Relaxed structures from a DFT study of an adlayer of SiH on Si-terminated C54-TiSi2(111)

They can include metastable forms and reference structures, such as a clean host or a free molecule. Learned potentials proposed many of the starting structures, and made any amorphous part.

A slab (H9Si57Ti24), relaxed in rev-vdW-DF2 with the first 30 atoms held:
90
Lattice="11.8869 0 0 -3.2621 11.4608 0 0 0 22.5" pbc="T T F"
Si 0.07 2.651 6
Si 6.014 2.651 6
Si 2.945 6.471 6
Si 8.889 6.471 6
Si -0.123 10.292 6
Si 5.82 10.292 6
Si 3.042 1.896 6.934
Si 8.986 1.896 6.934
Si -0.026 5.716 6.934
Si 5.917 5.716 6.934
Si 2.849 9.536 6.934
Si 8.792 9.536 6.934
Ti 5.072 0.384 7.256
Ti 11.016 0.384 7.256
Ti 2.004 4.204 7.256
Ti 7.947 4.204 7.256
Ti -1.065 8.024 7.256
Ti 4.879 8.024 7.256
Ti -0.968 3.448 8.19
Ti 4.975 3.448 8.19
Ti 1.907 7.269 8.19
Ti 7.85 7.269 8.19
Ti -1.162 11.089 8.19
Ti 4.782 11.089 8.19
Si 1.062 1.936 8.512
Si 7.005 1.936 8.512
Si 3.937 5.757 8.512
Si 9.88 5.757 8.512
Si 0.868 9.577 8.512
Si 6.812 9.577 8.512
Si 4 1.17 9.436
Si 9.981 1.205 9.435
Si 0.969 5.025 9.435
Si 6.875 4.99 9.436
Si -2.137 8.811 9.437
Si 3.844 8.845 9.435
Si 2.925 3.431 9.699
Si 8.868 3.443 9.707
Si -0.143 7.264 9.706
Si 5.8 7.252 9.7
Si 2.731 11.084 9.705
Si 8.674 11.072 9.699
Si -0.068 2.687 10.611
Si 2.808 6.508 10.612
Si 5.685 10.329 10.611
Si 5.888 2.653 10.709
Si 8.762 6.475 10.704
Si -0.25 10.294 10.706
Ti 1.981 1.163 11.016
Ti 7.987 1.201 11.015
Ti -1.026 5.022 11.016
Ti 4.856 4.982 11.017
Ti 1.85 8.842 11.017
Ti 7.731 8.804 11.021
Ti 4.951 0.278 11.906
Ti 10.98 0.349 11.908
Ti 7.826 4.098 11.908
Ti 1.969 4.17 11.908
Ti -1.186 7.918 11.906
Ti 4.842 7.989 11.908
Si 3.854 2.53 12.218
Si 6.729 6.351 12.216
Si -2.281 10.174 12.217
Si 3.868 10.441 12.348
Si 10.014 2.807 12.359
Si 0.998 6.624 12.357
Si 6.604 1.848 13.068
Si 0.535 2.262 13.068
Si 9.474 5.682 13.061
Si 3.407 6.08 13.07
Si 0.463 9.498 13.063
Si 6.272 9.908 13.071
Si 8.907 0.761 13.404
Si -0.108 4.568 13.4
Si 2.765 8.385 13.402
Si 3.286 0.283 13.893
Si 6.163 4.095 13.896
Si 9.029 7.93 13.886
Si 0.917 0.205 14.097
Si 3.793 4.022 14.096
Si 6.66 7.847 14.093
H 8.842 1.11 14.866
H -0.19 4.915 14.861
H 2.691 8.736 14.862
H -2.322 8.308 15.245
H 3.823 0.651 15.255
H 6.698 4.465 15.258
H 3.314 3.666 15.482
H 6.189 7.488 15.48
H -2.823 11.313 15.484

A slab (H9Si57Ti24), relaxed in rev-vdW-DF2 with the first 30 atoms held:
90
Lattice="11.8869 0 0 -3.2621 11.4608 0 0 0 22.5" pbc="T T F"
Si 0.07 2.651 6
Si 6.014 2.651 6
Si 2.945 6.471 6
Si 8.889 6.471 6
Si -0.123 10.292 6
Si 5.82 10.292 6
Si 3.042 1.896 6.934
Si 8.986 1.896 6.934
Si -0.026 5.716 6.934
Si 5.917 5.716 6.934
Si 2.849 9.536 6.934
Si 8.792 9.536 6.934
Ti 5.072 0.384 7.256
Ti 11.016 0.384 7.256
Ti 2.004 4.204 7.256
Ti 7.947 4.204 7.256
Ti -1.065 8.024 7.256
Ti 4.879 8.024 7.256
Ti -0.968 3.448 8.19
Ti 4.975 3.448 8.19
Ti 1.907 7.269 8.19
Ti 7.85 7.269 8.19
Ti -1.162 11.089 8.19
Ti 4.782 11.089 8.19
Si 1.062 1.936 8.512
Si 7.005 1.936 8.512
Si 3.937 5.757 8.512
Si 9.88 5.757 8.512
Si 0.868 9.577 8.512
Si 6.812 9.577 8.512
Si 3.997 1.171 9.439
Si 9.981 1.206 9.435
Si 0.971 5.026 9.434
Si 6.876 4.99 9.434
Si -2.137 8.809 9.437
Si 3.845 8.845 9.437
Si 2.925 3.431 9.699
Si 8.867 3.443 9.7
Si 5.801 7.25 9.7
Si -0.146 7.262 9.708
Si 2.733 11.086 9.707
Si 8.676 11.073 9.703
Si -0.056 2.693 10.611
Si 2.807 6.509 10.61
Si 5.683 10.328 10.613
Si 5.888 2.653 10.707
Si 8.764 6.469 10.725
Si -0.255 10.297 10.698
Ti 1.981 1.168 11.037
Ti 7.991 1.202 11.02
Ti -1.024 5.02 11.011
Ti 4.854 4.983 11.008
Ti 1.847 8.844 11.015
Ti 7.729 8.8 11.012
Ti 4.951 0.277 11.905
Ti 10.977 0.349 11.91
Ti 7.824 4.095 11.902
Ti 1.97 4.171 11.905
Ti -1.188 7.917 11.914
Ti 4.847 7.99 11.908
Si 3.862 2.539 12.22
Si 6.726 6.343 12.223
Si -2.288 10.165 12.217
Si 9.985 2.785 12.314
Si 1.014 6.64 12.363
Si 3.877 10.445 12.362
Si 6.6 1.858 13.065
Si 0.49 2.291 13.081
Si 9.49 5.626 13.093
Si 3.42 6.082 13.066
Si 0.455 9.516 13.052
Si 6.293 9.89 13.071
Si 8.895 0.723 13.403
Si -0.089 4.627 13.417
Si 2.764 8.383 13.393
Si 3.261 0.304 13.87
Si 6.182 4.105 13.905
Si 9.056 7.876 13.916
Si 0.895 0.217 14.082
Si 3.809 4.031 14.1
Si 6.682 7.834 14.102
H 8.826 1.085 14.861
H -0.088 4.992 14.876
H 2.655 8.725 14.853
H 3.796 0.702 15.223
H 6.712 4.451 15.275
H -2.308 8.231 15.287
H 3.32 3.689 15.486
H 6.18 7.479 15.479
H -2.823 11.316 15.474

A slab (H9Si57Ti24), relaxed in rev-vdW-DF2 with the first 30 atoms held:
90
Lattice="11.8869 0 0 -3.2621 11.4608 0 0 0 22.5" pbc="T T F"
Si 0.07 2.651 6
Si 6.014 2.651 6
Si 2.945 6.471 6
Si 8.889 6.471 6
Si -0.123 10.292 6
Si 5.82 10.292 6
Si 3.042 1.896 6.934
Si 8.986 1.896 6.934
Si -0.026 5.716 6.934
Si 5.917 5.716 6.934
Si 2.849 9.536 6.934
Si 8.792 9.536 6.934
Ti 5.072 0.384 7.256
Ti 11.016 0.384 7.256
Ti 2.004 4.204 7.256
Ti 7.947 4.204 7.256
Ti -1.065 8.024 7.256
Ti 4.879 8.024 7.256
Ti -0.968 3.448 8.19
Ti 4.975 3.448 8.19
Ti 1.907 7.269 8.19
Ti 7.85 7.269 8.19
Ti -1.162 11.089 8.19
Ti 4.782 11.089 8.19
Si 1.062 1.936 8.512
Si 7.005 1.936 8.512
Si 3.937 5.757 8.512
Si 9.88 5.757 8.512
Si 0.868 9.577 8.512
Si 6.812 9.577 8.512
Si 3.992 1.198 9.429
Si 9.962 1.202 9.434
Si 0.955 5.032 9.419
Si 6.88 4.999 9.436
Si -2.119 8.813 9.449
Si 3.846 8.83 9.453
Si 2.912 3.448 9.7
Si 8.872 3.451 9.71
Si -0.133 7.277 9.742
Si 5.809 7.258 9.739
Si 2.712 11.081 9.68
Si 8.659 11.067 9.678
Si -0.083 2.691 10.6
Si 2.834 6.478 10.638
Si 8.76 6.467 10.63
Si 5.877 2.636 10.656
Si -0.245 10.31 10.655
Si 5.715 10.318 10.723
Ti 1.972 1.18 11.007
Ti -1.035 5.018 10.991
Ti 7.763 8.79 11.044
Ti 7.989 1.208 11.051
Ti 4.931 5.005 11.12
Ti 1.853 8.83 11.058
Ti 4.882 0.344 11.854
Ti 10.974 0.39 11.885
Ti 7.785 4.121 11.899
Ti 1.903 4.154 11.902
Ti -1.223 7.942 11.966
Ti 4.759 8.038 11.957
Si -2.232 10.243 12.148
Si 3.825 2.583 12.237
Si 6.865 6.553 12.247
Si 3.713 10.504 12.225
Si 9.933 2.787 12.294
Si 0.959 6.562 12.262
Si 6.537 1.922 13.047
Si 9.464 5.696 12.987
Si 0.459 9.652 13.014
Si 0.437 2.28 13.08
Si 3.587 5.856 13.104
Si 6.968 9.823 13.274
Si 8.853 0.497 13.387
Si -0.135 4.603 13.409
Si 2.594 8.016 13.416
Si 8.538 7.937 13.566
Si 5.649 4.206 13.658
Si 3.255 0.402 13.86
Si 0.883 0.217 14.071
Si 4.819 9.51 14.094
Si 3.351 3.848 14.241
H 8.863 1.052 14.789
H 6.339 4.926 14.794
H -0.218 4.941 14.87
H 2.215 8.278 14.851
H 8.239 7.719 15.027
H 3.796 0.759 15.223
H 4.479 9.681 15.541
H -2.803 11.268 15.459
H 2.812 3.463 15.601

A slab (H12Si60Ti24), relaxed in rev-vdW-DF2 with the first 30 atoms held:
96
Lattice="11.8869 0 0 -3.2621 11.4608 0 0 0 22.5" pbc="T T F"
Si 0.07 2.651 6
Si 6.014 2.651 6
Si 2.945 6.471 6
Si 8.889 6.471 6
Si -0.123 10.292 6
Si 5.82 10.292 6
Si 3.042 1.896 6.934
Si 8.986 1.896 6.934
Si -0.026 5.716 6.934
Si 5.917 5.716 6.934
Si 2.849 9.536 6.934
Si 8.792 9.536 6.934
Ti 5.072 0.384 7.256
Ti 11.016 0.384 7.256
Ti 2.004 4.204 7.256
Ti 7.947 4.204 7.256
Ti -1.065 8.024 7.256
Ti 4.879 8.024 7.256
Ti -0.968 3.448 8.19
Ti 4.975 3.448 8.19
Ti 1.907 7.269 8.19
Ti 7.85 7.269 8.19
Ti -1.162 11.089 8.19
Ti 4.782 11.089 8.19
Si 1.062 1.936 8.512
Si 7.005 1.936 8.512
Si 3.937 5.757 8.512
Si 9.88 5.757 8.512
Si 0.868 9.577 8.512
Si 6.812 9.577 8.512
Si 4.026 1.172 9.435
Si 9.943 1.186 9.434
Si 0.942 5.006 9.447
Si 6.849 4.994 9.426
Si -2.099 8.876 9.418
Si 3.81 8.863 9.397
Si 5.738 7.27 9.592
Si 2.913 3.434 9.714
Si 8.827 3.447 9.697
Si -0.142 7.267 9.666
Si 2.734 11.088 9.724
Si 8.674 11.095 9.727
Si 8.879 6.524 10.604
Si 5.721 10.277 10.629
Si -0.074 2.637 10.668
Si 2.826 6.45 10.693
Si 5.9 2.618 10.75
Si -0.217 10.321 10.787
Ti 7.956 1.12 11.045
Ti 2.009 1.183 10.977
Ti 1.871 8.797 10.993
Ti 7.829 8.848 11.036
Ti 4.877 4.939 11.075
Ti -1.032 4.964 11.1
Si 6.789 6.585 11.754
Ti -1.201 8.023 11.809
Ti 4.787 8.009 11.835
Ti 4.974 0.308 11.981
Ti 10.83 0.37 11.973
Ti 1.833 4.178 11.951
Ti 7.777 4.279 11.957
Si 9.781 2.791 12.145
Si 0.809 6.585 12.182
Si 3.793 10.322 12.168
Si 3.894 2.672 12.253
Si -2.098 10.446 12.383
Si 9.708 5.995 13.064
Si 0.567 9.243 13.085
Si 6.557 9.49 13.103
Si 1.032 1.927 13.255
Si 7.233 2.143 13.315
Si 4.152 6.025 13.299
Si 2.746 8.133 13.409
Si -0.239 4.125 13.477
Si 8.768 8.289 13.477
Si 8.731 0.249 13.572
Si 5.823 4.288 13.602
Si 5.049 1.717 14.147
Si 10.697 1.817 14.103
Si 2.002 5.743 14.088
Si 7.635 5.853 14.236
Si 5.866 7.52 14.265
Si 1.685 0.063 14.493
Si 0.706 11.029 14.527
H 3.009 8.736 14.767
H -0.455 4.616 14.889
H 9.034 8.703 14.897
H 4.992 11.223 14.923
H 5.568 4.066 15.071
H 4.662 2.088 15.544
H 1.664 5.864 15.54
H 10.609 1.978 15.591
H 8.006 5.557 15.667
H 5.357 7.742 15.668
H -2.404 11.212 15.716
H 1.378 10.662 15.818

A slab (H12Si60Ti24), relaxed in rev-vdW-DF2 with the first 30 atoms held:
96
Lattice="11.8869 0 0 -3.2621 11.4608 0 0 0 22.5" pbc="T T F"
Si 0.07 2.651 6
Si 6.014 2.651 6
Si 2.945 6.471 6
Si 8.889 6.471 6
Si -0.123 10.292 6
Si 5.82 10.292 6
Si 3.042 1.896 6.934
Si 8.986 1.896 6.934
Si -0.026 5.716 6.934
Si 5.917 5.716 6.934
Si 2.849 9.536 6.934
Si 8.792 9.536 6.934
Ti 5.072 0.384 7.256
Ti 11.016 0.384 7.256
Ti 2.004 4.204 7.256
Ti 7.947 4.204 7.256
Ti -1.065 8.024 7.256
Ti 4.879 8.024 7.256
Ti -0.968 3.448 8.19
Ti 4.975 3.448 8.19
Ti 1.907 7.269 8.19
Ti 7.85 7.269 8.19
Ti -1.162 11.089 8.19
Ti 4.782 11.089 8.19
Si 1.062 1.936 8.512
Si 7.005 1.936 8.512
Si 3.937 5.757 8.512
Si 9.88 5.757 8.512
Si 0.868 9.577 8.512
Si 6.812 9.577 8.512
Si 4.003 1.176 9.441
Si 0.918 5.02 9.424
Si 6.885 5.034 9.404
Si -2.124 8.863 9.419
Si 3.8 8.859 9.409
Si 9.948 1.189 9.462
Si 2.871 3.447 9.631
Si 5.756 7.287 9.638
Si 8.858 3.467 9.73
Si -0.141 7.274 9.691
Si 8.67 11.086 9.746
Si 2.753 11.106 9.772
Si 8.872 6.545 10.63
Si -0.225 10.29 10.631
Si -0.064 2.624 10.72
Si 6.038 2.712 10.655
Si 2.852 6.468 10.651
Si 5.684 10.277 10.66
Ti -1.052 4.975 11.041
Ti 4.907 4.975 11.003
Ti 2.013 1.144 11.077
Ti 7.984 1.15 11.129
Ti 1.877 8.808 11.079
Ti 7.771 8.823 11.051
Si 3.931 2.714 11.809
Ti 1.945 4.206 11.899
Si 6.79 6.569 11.854
Ti 4.732 7.93 11.891
Ti -1.13 8.018 11.884
Ti 10.834 0.34 11.993
Ti 4.914 0.385 12.011
Ti 7.799 4.279 11.99
Si 0.867 6.488 12.119
Si 9.841 2.794 12.241
Si -2.14 10.362 12.2
Si 3.771 10.319 12.251
Si 6.793 2.127 13.107
Si 9.774 5.936 13.082
Si 0.571 9.64 13.064
Si 6.511 9.461 13.189
Si 1.282 2.196 13.337
Si 3.894 5.756 13.285
Si -0.162 4.256 13.425
Si 8.661 0.162 13.484
Si 8.752 8.307 13.481
Si 2.815 0.316 13.627
Si 2.622 8.054 13.608
Si 5.889 4.369 13.861
Si 10.999 1.83 14.11
Si 0.316 7.625 14.18
Si 4.657 1.86 14.261
Si 3.01 3.686 14.28
Si 7.723 5.912 14.27
Si 5.824 7.44 14.259
H -0.035 4.766 14.839
H 3.182 8.826 14.785
H 8.302 0.378 14.932
H 9.063 8.799 14.869
H -0.921 11.314 14.985
H 5.926 4.059 15.344
H 10.59 2.041 15.535
H -0.175 7.281 15.566
H 5.233 7.528 15.646
H 5.042 1.596 15.696
H 2.572 3.933 15.704
H 8.107 5.677 15.709

A slab (H12Si60Ti24), relaxed in rev-vdW-DF2 with the first 30 atoms held:
96
Lattice="11.8869 0 0 -3.2621 11.4608 0 0 0 22.5" pbc="T T F"
Si 0.07 2.651 6
Si 6.014 2.651 6
Si 2.945 6.471 6
Si 8.889 6.471 6
Si -0.123 10.292 6
Si 5.82 10.292 6
Si 3.042 1.896 6.934
Si 8.986 1.896 6.934
Si -0.026 5.716 6.934
Si 5.917 5.716 6.934
Si 2.849 9.536 6.934
Si 8.792 9.536 6.934
Ti 5.072 0.384 7.256
Ti 11.016 0.384 7.256
Ti 2.004 4.204 7.256
Ti 7.947 4.204 7.256
Ti -1.065 8.024 7.256
Ti 4.879 8.024 7.256
Ti -0.968 3.448 8.19
Ti 4.975 3.448 8.19
Ti 1.907 7.269 8.19
Ti 7.85 7.269 8.19
Ti -1.162 11.089 8.19
Ti 4.782 11.089 8.19
Si 1.062 1.936 8.512
Si 7.005 1.936 8.512
Si 3.937 5.757 8.512
Si 9.88 5.757 8.512
Si 0.868 9.577 8.512
Si 6.812 9.577 8.512
Si 3.998 1.191 9.426
Si 9.954 1.18 9.428
Si 0.926 5.015 9.444
Si 6.873 4.986 9.444
Si -2.131 8.861 9.405
Si 3.83 8.878 9.441
Si -0.174 7.284 9.621
Si 5.758 7.274 9.634
Si 8.863 3.428 9.747
Si 2.897 3.459 9.723
Si 2.735 11.096 9.731
Si 8.683 11.078 9.716
Si -0.058 2.643 10.599
Si 2.92 6.531 10.636
Si 8.873 6.489 10.633
Si -0.241 10.276 10.641
Si 5.872 2.647 10.699
Si 5.715 10.309 10.775
Ti 2.021 1.158 11.041
Ti 7.942 1.173 10.976
Ti 7.801 8.792 11.038
Ti -1.067 4.939 11.102
Ti 4.879 4.961 11.068
Ti 1.868 8.861 11.103
Si 6.776 6.529 11.832
Si 0.849 6.579 11.85
Ti -1.172 7.984 11.835
Ti 10.913 0.346 11.934
Ti 4.783 8.018 11.88
Ti 4.912 0.36 11.951
Ti 1.816 4.25 11.984
Ti 7.809 4.214 12
Si 9.843 2.632 12.186
Si 3.854 2.791 12.207
Si -2.162 10.332 12.201
Si 3.886 10.467 12.443
Si 0.626 2.092 12.928
Si 7.026 1.958 13.244
Si 6.563 9.414 13.2
Si 0.524 9.479 13.195
Si 3.973 5.948 13.259
Si 9.939 6.005 13.265
Si 2.762 0.202 13.419
Si 8.71 8.224 13.476
Si 2.756 8.269 13.486
Si 5.777 4.151 13.632
Si -0.201 4.303 13.692
Si 4.842 1.722 14.073
Si 7.712 5.833 14.199
Si 1.712 5.851 14.244
Si 5.744 7.338 14.244
Si -0.152 7.468 14.271
Si 6.885 11.44 14.366
Si 7.83 0.146 14.492
H 2.29 0.552 14.809
H 9.057 8.792 14.827
H 3.023 8.746 14.887
H -0.71 3.72 14.987
H 5.63 4.127 15.134
H 4.59 1.846 15.54
H 7.929 5.536 15.662
H 2.021 5.622 15.703
H -0.712 7.623 15.664
H 5.359 7.669 15.664
H 7.575 11.145 15.672
H 3.786 11.311 15.751

A slab (H15Si63Ti24), relaxed in rev-vdW-DF2 with the first 30 atoms held:
102
Lattice="11.8869 0 0 -3.2621 11.4608 0 0 0 22.5" pbc="T T F"
Si 0.07 2.651 6
Si 6.014 2.651 6
Si 2.945 6.471 6
Si 8.889 6.471 6
Si -0.123 10.292 6
Si 5.82 10.292 6
Si 3.042 1.896 6.934
Si 8.986 1.896 6.934
Si -0.026 5.716 6.934
Si 5.917 5.716 6.934
Si 2.849 9.536 6.934
Si 8.792 9.536 6.934
Ti 5.072 0.384 7.256
Ti 11.016 0.384 7.256
Ti 2.004 4.204 7.256
Ti 7.947 4.204 7.256
Ti -1.065 8.024 7.256
Ti 4.879 8.024 7.256
Ti -0.968 3.448 8.19
Ti 4.975 3.448 8.19
Ti 1.907 7.269 8.19
Ti 7.85 7.269 8.19
Ti -1.162 11.089 8.19
Ti 4.782 11.089 8.19
Si 1.062 1.936 8.512
Si 7.005 1.936 8.512
Si 3.937 5.757 8.512
Si 9.88 5.757 8.512
Si 0.868 9.577 8.512
Si 6.812 9.577 8.512
Si 3.979 1.192 9.428
Si 9.951 1.182 9.441
Si 0.892 5.028 9.398
Si 6.854 5.034 9.378
Si -2.147 8.86 9.397
Si 3.821 8.871 9.421
Si -0.176 7.306 9.624
Si 5.767 7.308 9.636
Si 2.857 3.483 9.679
Si 8.837 3.471 9.724
Si 2.722 11.093 9.731
Si 8.683 11.089 9.744
Si 5.995 2.707 10.647
Si 2.926 6.541 10.613
Si 8.865 6.48 10.626
Si -0.22 10.261 10.636
Si 0.033 2.661 10.715
Si 5.753 10.314 10.797
Ti 7.92 1.144 10.967
Ti 4.878 4.951 10.971
Ti 7.805 8.758 11.04
Ti 2.002 1.105 11.057
Ti -1.061 4.927 11.073
Ti 1.877 8.845 11.071
Si 3.899 2.705 11.831
Si 6.78 6.484 11.828
Si 0.861 6.562 11.82
Ti -1.181 7.945 11.857
Ti 4.766 7.967 11.888
Ti 10.967 0.347 12.007
Ti 4.885 0.357 11.963
Si 9.784 2.58 12.008
Ti 7.84 4.192 12.128
Ti 1.949 4.295 12.094
Si -2.144 10.29 12.174
Si 3.84 10.421 12.342
Si 6.567 9.345 13.128
Si 0.539 9.461 13.123
Si 6.905 1.941 13.212
Si 1.139 2.108 13.227
Si 4.074 5.595 13.284
Si 9.99 5.845 13.314
Si 2.769 0.185 13.545
Si 8.683 8.154 13.489
Si 2.72 8.284 13.509
Si -0.017 4.397 13.822
Si 5.907 4.118 13.954
Si 4.696 1.696 14.207
Si 7.546 6.108 14.232
Si 1.784 6.152 14.191
Si 10.903 1.856 14.267
Si 3.005 3.342 14.285
Si 9.237 3.701 14.253
Si 5.5 7.362 14.274
Si -0.231 7.474 14.272
Si 7.594 0.069 14.439
Si 6.624 11.147 14.573
H 9.072 8.835 14.78
H 2.966 8.939 14.844
H -0.961 11.365 14.952
H 0.122 4.199 15.317
H 6.064 4.022 15.453
H 2.096 5.843 15.628
H 7.97 5.786 15.641
H 4.981 1.37 15.652
H 11.265 1.927 15.736
H 8.759 3.583 15.686
H 2.751 3.709 15.722
H -0.797 7.678 15.654
H 5.021 7.716 15.658
H 3.518 11.2 15.662
H 7.251 10.721 15.868

A slab (H15Si63Ti24), relaxed in rev-vdW-DF2 with the first 30 atoms held:
102
Lattice="11.8869 0 0 -3.2621 11.4608 0 0 0 22.5" pbc="T T F"
Si 0.07 2.651 6
Si 6.014 2.651 6
Si 2.945 6.471 6
Si 8.889 6.471 6
Si -0.123 10.292 6
Si 5.82 10.292 6
Si 3.042 1.896 6.934
Si 8.986 1.896 6.934
Si -0.026 5.716 6.934
Si 5.917 5.716 6.934
Si 2.849 9.536 6.934
Si 8.792 9.536 6.934
Ti 5.072 0.384 7.256
Ti 11.016 0.384 7.256
Ti 2.004 4.204 7.256
Ti 7.947 4.204 7.256
Ti -1.065 8.024 7.256
Ti 4.879 8.024 7.256
Ti -0.968 3.448 8.19
Ti 4.975 3.448 8.19
Ti 1.907 7.269 8.19
Ti 7.85 7.269 8.19
Ti -1.162 11.089 8.19
Ti 4.782 11.089 8.19
Si 1.062 1.936 8.512
Si 7.005 1.936 8.512
Si 3.937 5.757 8.512
Si 9.88 5.757 8.512
Si 0.868 9.577 8.512
Si 6.812 9.577 8.512
Si 3.994 1.19 9.421
Si 0.888 5.008 9.416
Si 6.891 5.013 9.404
Si -2.128 8.873 9.394
Si 3.823 8.869 9.42
Si 9.972 1.173 9.457
Si -0.156 7.279 9.641
Si 5.741 7.265 9.614
Si 2.839 3.466 9.668
Si 2.744 11.102 9.748
Si 8.675 11.09 9.738
Si 8.881 3.431 9.755
Si 2.857 6.476 10.632
Si 8.852 6.522 10.601
Si -0.208 10.275 10.63
Si 6.014 2.697 10.65
Si 5.729 10.311 10.764
Si -0.043 2.676 10.938
Ti 2.006 1.107 11.025
Ti 7.981 1.167 11.035
Ti 4.89 4.945 10.96
Ti -1.117 4.968 11.019
Ti 1.867 8.793 11.048
Ti 7.79 8.784 10.992
Si 3.877 2.723 11.805
Si 6.76 6.517 11.794
Ti -1.169 8.022 11.826
Ti 4.739 7.933 11.877
Ti 10.938 0.305 12.016
Ti 4.923 0.394 11.963
Ti 7.817 4.253 11.996
Si 0.808 6.53 11.991
Ti 1.914 4.283 12.051
Si -2.16 10.322 12.149
Si 3.819 10.343 12.329
Si 9.812 2.656 12.42
Si 6.558 9.349 13.065
Si 0.675 9.62 13.072
Si 6.88 2.035 13.195
Si 1.104 2.125 13.188
Si 9.831 5.978 13.208
Si 4.042 5.69 13.26
Si 8.745 8.251 13.429
Si 2.805 0.357 13.496
Si 2.717 8.184 13.471
Si 5.905 4.215 13.867
Si 4.647 1.833 14.175
Si 2.965 3.561 14.229
Si 7.656 5.927 14.196
Si 5.717 7.347 14.198
Si -0.162 7.795 14.213
Si 1.212 5.749 14.328
Si 7.522 0.12 14.361
Si 6.531 11.093 14.611
Si -0.344 1.233 14.808
Si 10.094 3.017 14.793
H 8.941 8.851 14.797
H -0.943 11.271 14.819
H 2.995 8.644 14.878
Si -0.94 5.149 15.11
H 5.996 4.048 15.369
H 2.146 6.002 15.48
H 4.956 1.556 15.623
H 8.851 2.852 15.631
H 7.992 5.697 15.648
H 5.269 7.657 15.604
H -0.798 8.049 15.557
H 3.405 11.241 15.556
H 2.663 3.682 15.701
H 6.863 10.376 15.895
H 0.44 0.715 15.984
H -1.285 5.747 16.441

A slab (H15Si63Ti24), relaxed in rev-vdW-DF2 with the first 30 atoms held:
102
Lattice="11.8869 0 0 -3.2621 11.4608 0 0 0 22.5" pbc="T T F"
Si 0.07 2.651 6
Si 6.014 2.651 6
Si 2.945 6.471 6
Si 8.889 6.471 6
Si -0.123 10.292 6
Si 5.82 10.292 6
Si 3.042 1.896 6.934
Si 8.986 1.896 6.934
Si -0.026 5.716 6.934
Si 5.917 5.716 6.934
Si 2.849 9.536 6.934
Si 8.792 9.536 6.934
Ti 5.072 0.384 7.256
Ti 11.016 0.384 7.256
Ti 2.004 4.204 7.256
Ti 7.947 4.204 7.256
Ti -1.065 8.024 7.256
Ti 4.879 8.024 7.256
Ti -0.968 3.448 8.19
Ti 4.975 3.448 8.19
Ti 1.907 7.269 8.19
Ti 7.85 7.269 8.19
Ti -1.162 11.089 8.19
Ti 4.782 11.089 8.19
Si 1.062 1.936 8.512
Si 7.005 1.936 8.512
Si 3.937 5.757 8.512
Si 9.88 5.757 8.512
Si 0.868 9.577 8.512
Si 6.812 9.577 8.512
Si 4.008 1.194 9.445
Si 9.932 1.193 9.444
Si 0.917 5.026 9.372
Si 6.821 5.037 9.376
Si -2.161 8.859 9.406
Si 3.8 8.871 9.399
Si -0.183 7.297 9.621
Si 5.778 7.302 9.646
Si 2.9 3.46 9.747
Si 8.817 3.498 9.726
Si 2.745 11.1 9.747
Si 8.679 11.098 9.734
Si 2.925 6.547 10.611
Si 8.822 6.485 10.635
Si -0.229 10.257 10.621
Si 5.703 10.273 10.645
Si 0.123 2.709 10.71
Si 6.026 2.739 10.744
Ti -1.057 4.951 10.953
Ti 4.849 4.981 11.012
Ti 1.832 8.797 11.03
Ti 7.766 8.77 11.047
Ti 2.055 1.113 11.078
Ti 7.966 1.126 11.103
Si 0.839 6.509 11.814
Ti -1.2 7.927 11.847
Ti 4.789 8.033 11.85
Si 9.893 2.676 11.851
Si 6.746 6.46 11.922
Ti 4.894 0.333 11.973
Ti 10.879 0.344 11.972
Si 3.967 2.722 12.028
Si -2.14 10.313 12.137
Ti 1.945 4.218 12.196
Si 3.766 10.36 12.197
Ti 7.947 4.245 12.259
Si 0.511 9.428 13.098
Si 6.558 9.556 13.122
Si 6.792 1.923 13.177
Si 1.02 1.986 13.2
Si 3.981 6.075 13.226
Si 10.062 5.753 13.272
Si 2.737 8.301 13.451
Si 8.693 8.341 13.512
Si 2.768 0.149 13.56
Si 8.758 0.291 13.573
Si 0.051 4.177 14.01
Si 1.713 6.067 14.21
Si 10.793 1.592 14.29
Si 9.473 3.583 14.311
Si 7.719 6.225 14.27
Si -0.254 7.457 14.26
Si 5.753 7.67 14.298
Si 4.759 1.387 14.379
Si 3.172 3.174 14.576
Si 6.688 3.87 14.557
H 3.015 8.947 14.781
H 9.038 9.094 14.775
H -0.98 11.279 14.954
H 5.03 11.342 14.951
Si 4.681 4.897 15.112
H 0.226 4.04 15.506
H -0.806 7.659 15.648
H 5.093 7.968 15.621
H 5.128 0.79 15.717
H 11.118 1.27 15.73
H 2.094 5.831 15.652
H 8.161 5.966 15.693
H 2.331 2.893 15.802
H 9.408 3.929 15.779
H 7.22 3.317 15.854
H 4.679 5.477 16.495
